Relaxed surfaces of Ba3As4Pt4 (Immm)

Miller indices refer to the conventional cell with roughly a = 4.4 Å, b = 4.7 Å, c = 24.9 Å. A slab's termination, or an adsorbate's site, needn't be the most stable one. Unless it was free, the lattice is the bulk crystal's, which may come from another functional.

A (017) slab (16 As, 12 Ba and 16 Pt atoms), relaxed in r2SCAN with the first 22 atoms held:
44
Lattice="4.4404 0 0 2.2202 20.5829 0 0 0 25.8406" pbc="T T F"
Pt 2.22 20.452 10.745
Pt 4.44 14.431 10.926
As 2.22 8.387 11.138
As 4.44 2.437 11.226
Ba 2.22 17.009 11.396
Ba 4.44 11.049 11.498
Ba 2.22 5.089 11.6
As 4.44 19.661 11.769
As 2.22 13.712 11.858
Pt 4.44 7.667 12.069
Pt 2.22 1.646 12.25
Pt 4.44 3.552 13.59
Pt 4.44 18.114 13.771
As 2.22 12.07 13.983
As 4.44 6.121 14.072
Ba 4.44 0.109 14.241
Ba 4.44 14.732 14.343
Ba 2.22 8.772 14.445
As 2.22 2.761 14.614
As 2.22 17.395 14.703
Pt 4.44 11.35 14.914
Pt 2.22 5.33 15.096
Pt 2.22 16.648 8.298
As 2.22 4.594 8.4
As 2.22 9.853 8.45
Pt 4.44 10.639 8.415
Ba 2.22 13.195 8.48
Pt 4.44 18.252 8.544
Ba 4.44 7.285 8.625
As 2.22 19.271 8.574
Ba 2.22 1.299 8.668
As 4.44 15.765 8.809
Pt 4.44 3.872 9.18
Pt 2.22 1.326 16.66
As 4.44 10.016 17.032
Ba 4.44 3.899 17.173
Ba 4.44 18.496 17.215
As 2.22 6.511 17.266
Pt 4.44 7.53 17.297
As 4.44 0.604 17.441
Ba 2.22 12.586 17.361
Pt 4.44 15.142 17.426
As 2.22 15.928 17.391
Pt 2.22 9.133 17.543

A (015) slab (16 As, 12 Ba and 16 Pt atoms), relaxed in r2SCAN with the first 18 atoms held:
44
Lattice="4.4404 0 0 2.2202 17.1377 0 0 0 29.4455" pbc="T T F"
Pt 2.22 6.401 12.195
As 2.22 13.232 12.217
Pt 2.22 2.09 13.012
Pt 4.44 12.368 13.016
Ba 4.44 15.798 13.014
As 4.44 1.226 13.811
Pt 4.44 8.058 13.833
Ba 4.44 4.554 13.903
As 2.22 7.108 14.711
As 4.44 10.511 14.734
Ba 2.22 13.064 15.543
Pt 2.22 9.561 15.613
As 2.22 16.392 15.634
Ba 2.22 1.82 16.431
Pt 2.22 5.25 16.429
Pt 4.44 15.528 16.434
As 4.44 4.386 17.228
Pt 4.44 11.217 17.25
As 4.44 4.188 8.086
Ba 2.22 6.893 8.565
As 2.22 10.103 8.917
Pt 2.22 3.752 9.068
Ba 4.44 12.635 9.538
Pt 4.44 9.229 9.561
As 2.22 15.153 9.842
Pt 4.44 15.933 9.932
Ba 4.44 1.371 10.263
Pt 4.44 4.95 10.463
As 4.44 7.439 11.306
As 2.22 4.023 11.489
Ba 2.22 9.95 12.16
Ba 4.44 7.668 17.286
As 4.44 13.595 17.956
As 2.22 10.179 18.139
Pt 2.22 12.668 18.982
Ba 2.22 16.247 19.183
Pt 2.22 1.685 19.514
As 4.44 2.466 19.603
Ba 2.22 4.983 19.908
Pt 2.22 8.389 19.885
Pt 4.44 13.866 20.377
As 4.44 7.515 20.529
Ba 4.44 10.725 20.88
As 2.22 13.43 21.359

A (013) slab (12 As, 9 Ba and 12 Pt atoms), relaxed in r2SCAN with the first 13 atoms held:
33
Lattice="4.4404 0 0 2.2202 14.3897 0 0 0 28.4648" pbc="T T F"
Ba 4.44 13.391 11.97
Ba 2.22 7.772 12.426
As 2.22 2.213 12.849
Pt 2.22 11.192 13.19
Pt 4.44 1.183 13.42
As 4.44 10.06 13.817
Ba 4.44 4.516 14.232
As 2.22 13.361 14.647
Pt 4.44 7.848 15.045
Pt 4.44 12.229 15.275
As 2.22 6.819 15.616
Ba 2.22 1.259 16.039
Ba 2.22 10.03 16.495
Ba 4.44 11.021 7.973
As 4.44 14.185 8.791
Pt 2.22 13.199 9.205
Pt 2.22 8.815 9.482
As 4.44 7.667 9.552
Ba 4.44 2.207 10.068
As 2.22 11.136 10.68
Pt 4.44 9.911 10.79
Pt 4.44 5.597 10.932
As 2.22 4.557 11.075
As 2.22 4.474 17.39
Pt 4.44 3.434 17.533
Pt 2.22 13.51 17.674
As 4.44 12.285 17.785
Ba 4.44 6.824 18.397
As 4.44 1.364 18.912
Pt 2.22 0.216 18.983
Pt 4.44 10.222 19.26
As 2.22 9.236 19.674
Ba 2.22 12.399 20.492

A (114) slab (16 As, 12 Ba and 16 Pt atoms), relaxed in r2SCAN with the first 22 atoms held:
44
Lattice="6.4325 0 0 2.9143 14.1285 0 0 0 26.1156" pbc="T T F"
As 4.9 5.978 10.761
As 6.432 10.01 11.017
Pt 5.051 0.053 11.343
Ba 1.684 7.159 11.364
Pt 3.367 4.096 11.603
Ba 3.216 11.206 11.627
Pt 6.583 4.189 11.651
Ba 1.835 1.125 11.89
Pt 4.9 8.232 11.912
As 6.432 12.402 12.238
As 5.051 2.306 12.493
As 1.835 4.517 13.622
As 3.367 8.549 13.878
Ba 5.051 5.698 14.225
Pt 4.9 12.72 14.204
Pt 6.734 2.634 14.465
Pt 3.518 2.728 14.512
Ba 6.583 9.745 14.488
Pt 1.835 6.771 14.773
Ba 8.116 13.793 14.752
As 3.367 10.941 15.099
As 1.986 0.845 15.354
As 1.552 7.388 7.95
Ba 4.821 8.521 8.324
As 2.991 11.442 8.269
Ba 6.165 12.615 8.749
Pt 1.494 1.452 8.867
Ba 4.917 2.749 8.856
Pt 7.968 9.628 9.024
Pt 6.696 5.596 9.133
Pt 3.063 5.744 9.089
As 9.233 13.777 9.202
As 1.781 3.684 9.709
As 5.104 3.139 16.406
As 7 7.175 16.914
Pt 3.822 1.079 17.027
Pt 6.622 1.227 16.983
Pt 8.264 11.324 17.091
Pt 5.391 5.371 17.248
Ba 1.968 4.074 17.26
Ba 3.634 8.337 17.366
As 6.809 9.51 17.847
Ba 4.979 12.431 17.792
As 8.248 13.564 18.166
